Relaxed structures: Nb2WS5Se

One point defect at a time was put into Nb2WS5Se: Nb vacancy; W vacancy. The perfect cell has 36 atoms. Its lattice was held, and the atoms relaxed.

Nb2WS5Se (Cm), relaxed in r2SCAN+D3(BJ):
{"group": "Cm", "cell": {"a": 5.731, "b": 9.901, "c": 6.406, "beta": 107.01}, "sites": [["Nb", "4b", 0.4987, 0.332, 0.9998], ["S", "2a", 0.097, 0, 0.7552], ["S", "4b", 0.0816, 0.3369, 0.7477], ["S", "4b", 0.2472, 0.3368, 0.252], ["Se", "2a", 0.2664, 0, 0.2781], ["W", "2a", 0.0064, 0.5, 0.0007]]}

Nb2WS5Se (Cm), relaxed in rVV10:
{"group": "Cm", "cell": {"a": 5.805, "b": 10.029, "c": 6.457, "beta": 107.03}, "sites": [["Nb", "4b", 0.4989, 0.3318, 0.9995], ["S", "2a", 0.096, 0, 0.7535], ["S", "4b", 0.0815, 0.3368, 0.7456], ["S", "4b", 0.2477, 0.3366, 0.2537], ["Se", "2a", 0.2664, 0, 0.2815], ["W", "2a", 0.0063, 0.5, 0.0005]]}

A neutral Nb vacancy in Nb2WS5Se (Cm), 36-atom cell, relaxed in r2SCAN+D3(BJ):
35
Lattice="4.7563 4.9507 -6.1126 4.7563 -4.9507 -6.1126 -6.7048 4.9507 -6.144" pbc="T T T"
S 1.875 1.595 -13.795
S 4.739 3.294 -13.787
S 1.961 4.95 -13.692
Nb 0.934 3.313 -12.314
W 1.031 -0.004 -12.193
W 6.726 0.026 -12.204
Nb 3.756 1.679 -12.225
Nb -1.939 8.168 -12.248
S -0.995 3.377 -10.773
S -1.044 6.531 -10.767
S 7.622 1.634 -10.655
S 1.846 1.708 -10.685
S 4.732 3.31 -10.664
Se 1.91 5.083 -10.672
Se -0.938 -0.029 -10.552
Se 4.82 0.01 -10.533
S 2.845 -3.337 -7.673
S 5.695 -1.626 -7.684
S 2.834 -0.041 -7.685
S 5.637 1.532 -7.676
S 2.816 3.337 -7.66
S -2.9 3.366 -7.654
S -0.069 1.616 -7.648
S 0.071 4.933 -7.567
W 4.702 0.001 -6.183
Nb 4.717 -3.301 -6.122
Nb 1.891 -1.66 -6.113
W -0.894 -0.05 -6.114
Nb 1.909 1.595 -6.143
Nb -1.097 3.301 -6.116
S -0.041 1.615 -4.598
S 2.826 3.317 -4.586
S -2.84 3.495 -4.459
Se 2.885 -0.004 -4.388
S 1.062 -0.043 -1.453

A neutral Nb vacancy in Nb2WS5Se (Cm), 36-atom cell, relaxed in rVV10:
35
Lattice="4.8141 5.0147 -6.158 4.8141 -5.0147 -6.158 -6.7961 5.0147 -6.1973" pbc="T T T"
S 1.896 1.613 -13.918
S 4.796 3.341 -13.904
S 1.972 5.017 -13.806
Nb 0.934 3.352 -12.411
W 1.019 0.001 -12.288
W 6.789 0.011 -12.3
Nb 3.807 1.702 -12.322
Nb -1.973 8.28 -12.342
S -1.053 6.627 -10.851
S 1.864 1.733 -10.759
S -1.016 3.42 -10.847
S 7.708 1.647 -10.731
S 4.783 3.359 -10.736
Se 1.916 5.153 -10.73
Se -0.968 -0.021 -10.609
Se 4.861 0.014 -10.584
S 5.768 -1.655 -7.756
S 2.878 -3.388 -7.738
S 2.867 -0.041 -7.745
S 5.723 1.547 -7.742
S -0.07 1.637 -7.729
S -2.95 3.386 -7.699
S 2.861 3.38 -7.737
S 0.056 5.003 -7.651
Nb 4.782 -3.342 -6.167
Nb 1.91 -1.686 -6.162
W -0.916 -0.039 -6.165
W 4.773 0.001 -6.235
Nb 1.924 1.641 -6.193
Nb -1.08 3.336 -6.175
S -0.043 1.637 -4.624
S 2.86 3.359 -4.608
S -2.885 3.525 -4.513
Se 2.921 -0.004 -4.409
S 1.069 -0.042 -1.473

A neutral W vacancy in Nb2WS5Se (Cm), 36-atom cell, relaxed in r2SCAN+D3(BJ):
35
Lattice="4.7563 4.9507 -6.1126 4.7563 -4.9507 -6.1126 -6.7048 4.9507 -6.144" pbc="T T T"
S 1.95 1.736 -13.892
S 4.767 3.344 -13.761
S 1.955 4.951 -13.752
Nb 1.001 3.225 -12.279
Nb 1.001 6.677 -12.279
W 6.675 0 -12.22
Nb 3.677 1.736 -12.229
S -0.99 3.322 -10.754
S -0.99 6.58 -10.754
S 7.555 1.612 -10.671
S 4.75 3.346 -10.693
Se -0.991 0 -10.564
Se 4.726 0 -10.564
S 1.883 1.742 -10.611
Se 1.909 4.951 -10.565
S -2.806 3.215 -7.779
S 2.784 -3.335 -7.667
S 2.91 0 -7.682
S 2.784 3.335 -7.667
S 5.71 -1.622 -7.646
S 0.011 1.606 -7.648
S 5.71 1.622 -7.646
S -0.004 4.951 -7.574
Nb 4.697 -3.294 -6.121
Nb 1.933 -1.603 -6.112
W -0.921 0 -6.121
W 4.707 0 -6.122
Nb 1.933 1.603 -6.112
Nb -1.079 3.215 -6.117
Nb 4.697 3.294 -6.121
S -0.006 1.605 -4.581
S 2.799 3.339 -4.558
S -2.873 3.209 -4.499
Se 2.914 0 -4.348
S 0.972 0 -1.432

A neutral W vacancy in Nb2WS5Se (Cm), 36-atom cell, relaxed in rVV10:
35
Lattice="4.8141 5.0147 -6.158 4.8141 -5.0147 -6.158 -6.7961 5.0147 -6.1973" pbc="T T T"
S 1.96 1.749 -13.998
S 4.821 3.386 -13.881
S 1.977 5.015 -13.88
Nb 0.993 3.281 -12.381
Nb 0.993 6.749 -12.381
W 6.746 0 -12.314
Nb 3.724 1.753 -12.328
S -1.01 3.361 -10.828
S 4.802 3.387 -10.763
S -1.01 6.669 -10.828
S 7.649 1.631 -10.741
S 1.89 1.764 -10.697
Se -0.99 0 -10.64
Se 4.769 0 -10.622
Se 1.926 5.015 -10.62
S -2.854 3.265 -7.84
S 2.819 -3.379 -7.739
S 5.783 -1.648 -7.721
S 2.945 0 -7.737
S 0.007 1.628 -7.723
S 5.783 1.648 -7.721
S 2.819 3.379 -7.739
S -0.016 5.015 -7.647
Nb 4.76 -3.328 -6.171
Nb 1.948 -1.639 -6.16
W -0.936 0 -6.171
W 4.781 0 -6.167
Nb 1.948 1.639 -6.16
Nb -1.09 3.262 -6.17
Nb 4.76 3.328 -6.171
S -0.012 1.627 -4.605
S 2.835 3.384 -4.583
S -2.924 3.251 -4.539
Se 2.948 0 -4.368
S 0.996 0 -1.437
